Relaxed structures: Ag3Cd2AsO6

Shear strain was applied to Ag3Cd2AsO6 between [010] and [100]. The strain is the decrease of the right angle between them, in hundredths of a radian. Indices refer to the conventional cell of the ordered crystal (C2/m). Only the atoms relaxed in the strained cells.

Ag3Cd2AsO6 (C2/m), relaxed in HSE06:
{"group": "C2/m", "cell": {"a": 5.619, "b": 9.788, "c": 6.487, "beta": 107.99}, "sites": [["Ag", "2a", 0, 0, 0], ["Ag", "4g", 0, 0.3545, 0], ["As", "2d", 0, 0.5, 0.5], ["Cd", "4h", 0, 0.1669, 0.5], ["O", "4i", 0.1661, 0, 0.335], ["O", "8j", 0.0777, 0.3622, 0.3351]]}

Ag3Cd2AsO6 (C2/m), +1.2% shear strain between [010] and [100], relaxed in HSE06:
{"group": "P-1", "cell": {"a": 5.614, "b": 5.619, "c": 6.486, "alpha": 72.02, "beta": 81.3, "gamma": 60.66}, "sites": [["Ag", "1a", 0, 0, 0], ["Ag", "2i", 0.291, 0.3571, 0.9996], ["As", "1g", 0, 0.5, 0.5], ["Cd", "2i", 0.3338, 0.8343, 0.4993], ["O", "2i", 0.0002, 0.8337, 0.3349], ["O", "2i", 0.2749, 0.2857, 0.3348], ["O", "2i", 0.2763, 0.4409, 0.6646]]}

Ag3Cd2AsO6 (C2/m), +1.2% shear strain between [010] and [100], relaxed in PBEsol:
{"group": "P-1", "cell": {"a": 5.579, "b": 5.589, "c": 6.47, "alpha": 81.27, "beta": 71.9, "gamma": 60.75}, "sites": [["Ag", "1a", 0, 0, 0], ["Ag", "2i", 0.3604, 0.2877, 0.9992], ["As", "1f", 0.5, 0, 0.5], ["Cd", "2i", 0.165, 0.666, 0.5021], ["O", "2i", 0.16, 0.0011, 0.6667], ["O", "2i", 0.2846, 0.2787, 0.3324], ["O", "2i", 0.4397, 0.2803, 0.6665]]}

Ag3Cd2AsO6 (C2/m), +1.2% shear strain between [010] and [100], relaxed in r2SCAN:
{"group": "P-1", "cell": {"a": 5.594, "b": 5.597, "c": 6.512, "alpha": 71.8, "beta": 81.2, "gamma": 60.68}, "sites": [["Ag", "1a", 0, 0, 0], ["Ag", "2i", 0.2903, 0.3587, 0.9993], ["As", "1g", 0, 0.5, 0.5], ["Cd", "2i", 0.3339, 0.8348, 0.4983], ["O", "2i", 0.0008, 0.1628, 0.6654], ["O", "2i", 0.2765, 0.2866, 0.3337], ["O", "2i", 0.278, 0.4395, 0.6652]]}

Ag3Cd2AsO6 (C2/m), +2.4% shear strain between [010] and [100], relaxed in HSE06:
{"group": "P-1", "cell": {"a": 5.585, "b": 5.619, "c": 6.486, "alpha": 72.02, "beta": 81.44, "gamma": 61.18}, "sites": [["Ag", "1a", 0, 0, 0], ["Ag", "2i", 0.291, 0.3596, 0.9992], ["As", "1g", 0, 0.5, 0.5], ["Cd", "2i", 0.3339, 0.8354, 0.4985], ["O", "2i", 0.0004, 0.8336, 0.3349], ["O", "2i", 0.2742, 0.2872, 0.3345], ["O", "2i", 0.277, 0.4417, 0.6643]]}

Ag3Cd2AsO6 (C2/m), +2.4% shear strain between [010] and [100], relaxed in PBEsol:
{"group": "P-1", "cell": {"a": 5.56, "b": 5.579, "c": 6.47, "alpha": 71.9, "beta": 81.41, "gamma": 61.27}, "sites": [["Ag", "1a", 0, 0, 0], ["Ag", "2i", 0.2878, 0.3665, 0.9984], ["As", "1g", 0, 0.5, 0.5], ["Cd", "2i", 0.3342, 0.8372, 0.4947], ["O", "2i", 0.0029, 0.1591, 0.6667], ["O", "2i", 0.2783, 0.2872, 0.3319], ["O", "2i", 0.2808, 0.4419, 0.6659]]}

Ag3Cd2AsO6 (C2/m), +2.4% shear strain between [010] and [100], relaxed in r2SCAN:
{"group": "P-1", "cell": {"a": 5.565, "b": 5.597, "c": 6.512, "alpha": 71.8, "beta": 81.34, "gamma": 61.2}, "sites": [["Ag", "1a", 0, 0, 0], ["Ag", "2i", 0.2904, 0.3628, 0.9985], ["As", "1g", 0, 0.5, 0.5], ["Cd", "2i", 0.334, 0.8366, 0.4965], ["O", "2i", 0.0016, 0.1624, 0.6654], ["O", "2i", 0.2758, 0.2887, 0.3332], ["O", "2i", 0.2788, 0.4409, 0.6647]]}

Ag3Cd2AsO6 (C2/m), +3.6% shear strain between [010] and [100], relaxed in HSE06:
{"group": "P-1", "cell": {"a": 5.556, "b": 5.62, "c": 6.486, "alpha": 72.01, "beta": 81.59, "gamma": 61.7}, "sites": [["Ag", "1a", 0, 0, 0], ["Ag", "2i", 0.291, 0.362, 0.9988], ["As", "1g", 0, 0.5, 0.5], ["Cd", "2i", 0.334, 0.8365, 0.4977], ["O", "2i", 0.0006, 0.8335, 0.3348], ["O", "2i", 0.2735, 0.2886, 0.3342], ["O", "2i", 0.2777, 0.4426, 0.664]]}

Ag3Cd2AsO6 (C2/m), +3.6% shear strain between [010] and [100], relaxed in PBEsol:
{"group": "P-1", "cell": {"a": 5.531, "b": 5.58, "c": 6.47, "alpha": 71.9, "beta": 81.55, "gamma": 61.79}, "sites": [["Ag", "1a", 0, 0, 0], ["Ag", "2i", 0.2879, 0.371, 0.9976], ["As", "1g", 0, 0.5, 0.5], ["Cd", "2i", 0.3344, 0.839, 0.4925], ["O", "2i", 0.004, 0.1586, 0.6667], ["O", "2i", 0.2776, 0.2894, 0.3314], ["O", "2i", 0.2815, 0.4435, 0.6654]]}

Ag3Cd2AsO6 (C2/m), +3.6% shear strain between [010] and [100], relaxed in r2SCAN:
{"group": "P-1", "cell": {"a": 5.536, "b": 5.597, "c": 6.512, "alpha": 71.8, "beta": 81.49, "gamma": 61.72}, "sites": [["Ag", "1a", 0, 0, 0], ["Ag", "2i", 0.2904, 0.3665, 0.9978], ["As", "1g", 0, 0.5, 0.5], ["Cd", "2i", 0.3342, 0.8382, 0.4949], ["O", "2i", 0.0023, 0.1621, 0.6655], ["O", "2i", 0.275, 0.2906, 0.3326], ["O", "2i", 0.2796, 0.4422, 0.6642]]}
